Relaxed structures: P63/mmc TaS2(0001) on P-3m1 Ti2O(0001)

7 cells of TaS2(0001) on 9 of Ti2O(0001), with [41-50] along [11-20]; the film is strained by +0.6% and +0.6% in the plane and −0.5% along its normal. The learned potential PET-MAD placed the film on the substrate, for up to three pairs of terminations. DFT then relaxed up to 6 Å on each side of the interface, with the rest of the substrate held and the rest of the film rigid, and the same atoms of each slab alone.

The interface (27 O, 28 S, 14 Ta and 54 Ti atoms), relaxed in r2SCAN+rVV10:
123
Lattice="8.8444 0 0 -4.4222 7.6595 0 0 0 38.4" pbc="T T F"
O -0.001 0.003 7.204
O 2.947 0.003 7.204
O 5.895 0.003 7.204
O -1.475 2.556 7.204
O 1.473 2.556 7.204
O 4.421 2.556 7.204
O -2.949 5.109 7.204
O -0.001 5.109 7.204
O 2.947 5.109 7.204
Ti -0.001 1.705 8.091
Ti 2.947 1.705 8.091
Ti 5.895 1.705 8.091
Ti -1.475 4.258 8.091
Ti 1.473 4.258 8.091
Ti 4.421 4.258 8.091
Ti -2.949 6.811 8.091
Ti -0.001 6.811 8.091
Ti 2.947 6.811 8.091
Ti 1.475 0.85 10.44
Ti 4.423 0.85 10.44
Ti 7.371 0.85 10.44
Ti 0 3.403 10.44
Ti 2.949 3.403 10.44
Ti 5.897 3.403 10.44
Ti -1.474 5.956 10.44
Ti 1.474 5.956 10.44
Ti 4.423 5.956 10.44
O 0 0 11.702
O 2.948 0 11.702
O 5.896 0 11.702
O -1.474 2.553 11.702
O 1.474 2.553 11.702
O 4.422 2.553 11.702
O -2.948 5.106 11.702
O 0 5.106 11.702
O 2.948 5.106 11.702
Ti 0 1.702 12.999
Ti 2.948 1.702 12.999
Ti 5.896 1.702 12.999
Ti -1.474 4.255 12.999
Ti 1.474 4.255 12.999
Ti 4.422 4.255 12.999
Ti -2.948 6.808 12.999
Ti 0 6.808 12.999
Ti 2.948 6.808 12.999
Ti 1.483 0.848 15.238
Ti 4.423 0.842 15.233
Ti 7.373 0.846 15.237
Ti 0.005 3.406 15.237
Ti 2.947 3.403 15.228
Ti 5.904 3.396 15.227
Ti -1.46 5.957 15.232
Ti 1.476 5.964 15.231
Ti 4.431 5.96 15.228
O 2.97 0.007 16.545
O 4.401 2.521 16.502
O 7.36 2.538 16.516
O 1.471 2.574 16.521
O -2.904 5.103 16.502
O -0.005 5.118 16.543
O 2.935 5.138 16.505
O 1.476 7.642 16.543
O -4.397 7.654 16.519
Ti 4.428 4.259 17.669
Ti 0.004 1.704 17.782
Ti 2.909 1.735 17.845
Ti 5.848 1.668 17.801
Ti -1.468 4.21 17.836
Ti 1.47 4.323 17.816
Ti -2.881 6.782 17.809
Ti 3.003 6.83 17.845
Ti 0.01 6.813 17.887
Ti 5.796 3.364 19.91
Ti 2.999 3.531 19.923
Ti 4.519 5.854 19.927
Ti 1.323 0.696 20.024
Ti 7.29 1.054 20.027
Ti 0.205 3.336 20.025
Ti 4.128 0.877 20.182
Ti -1.319 5.698 20.173
Ti 1.649 6.187 20.184
S 5.744 0.52 21.946
S -0.008 1.694 21.933
S 0.523 4.968 21.944
S -1.857 7.266 21.942
S 3.248 2.676 22.067
S 6.36 4.029 22.067
S 3.638 6.049 22.067
Ta 3.85 0.93 23.632
Ta 6.947 2.065 23.556
Ta 1.259 3.154 23.553
Ta 4.414 4.251 23.604
Ta -1.263 5.423 23.631
Ta 1.824 6.404 23.634
Ta -3.794 7.538 23.555
S 5.736 0.616 25.148
S -0.004 1.699 25.075
S 3.145 2.778 25.122
S 6.329 3.891 25.119
S 0.61 4.93 25.148
S 3.78 6.093 25.121
S -1.932 7.212 25.147
S 7.575 0.242 28.109
S 1.89 1.336 28.109
S 5.048 2.43 28.109
S -0.637 3.525 28.109
S 2.521 4.619 28.109
S -3.164 5.713 28.109
S -0.006 6.807 28.109
Ta 3.785 0.97 29.647
Ta 6.943 2.065 29.647
Ta 1.258 3.159 29.647
Ta 4.416 4.253 29.647
Ta -1.269 5.347 29.647
Ta 1.889 6.441 29.647
Ta -3.796 7.536 29.647
S 7.577 0.239 31.201
S 1.891 1.333 31.201
S 5.05 2.427 31.201
S -0.636 3.521 31.201
S 2.523 4.616 31.201
S -3.163 5.71 31.201
S -0.004 6.804 31.201

The strained slab of P63/mmc TaS2(0001) alone (28 S and 14 Ta atoms), relaxed in r2SCAN+rVV10:
42
Lattice="8.8444 0 0 -4.4222 7.6595 0 0 0 22.4" pbc="T T F"
S 5.694 0.612 6.618
S 0.008 1.707 6.619
S 3.167 2.8 6.618
S 6.327 3.896 6.619
S 0.64 4.989 6.618
S 3.799 6.083 6.619
S -1.887 7.178 6.619
Ta 3.787 0.99 8.171
Ta 6.943 2.082 8.171
Ta 1.26 3.178 8.17
Ta 4.418 4.269 8.17
Ta -1.267 5.367 8.171
Ta 1.892 6.46 8.17
Ta -3.795 7.555 8.17
S 5.691 0.613 9.714
S 0.005 1.708 9.713
S 3.164 2.802 9.714
S 6.324 3.897 9.713
S 0.637 4.99 9.713
S 3.797 6.084 9.712
S -1.889 7.179 9.713
S 7.588 0.262 12.684
S 1.902 1.357 12.684
S 5.061 2.451 12.684
S -0.625 3.545 12.684
S 2.534 4.639 12.684
S -3.152 5.733 12.684
S 0.007 6.828 12.684
Ta 3.797 0.991 14.221
Ta 6.956 2.085 14.221
Ta 1.27 3.179 14.221
Ta 4.429 4.273 14.221
Ta -1.257 5.367 14.221
Ta 1.902 6.462 14.221
Ta -3.784 7.556 14.221
S 7.589 0.259 15.775
S 1.903 1.353 15.775
S 5.062 2.447 15.775
S -0.624 3.542 15.775
S 2.535 4.636 15.775
S -3.151 5.73 15.775
S 0.008 6.824 15.775
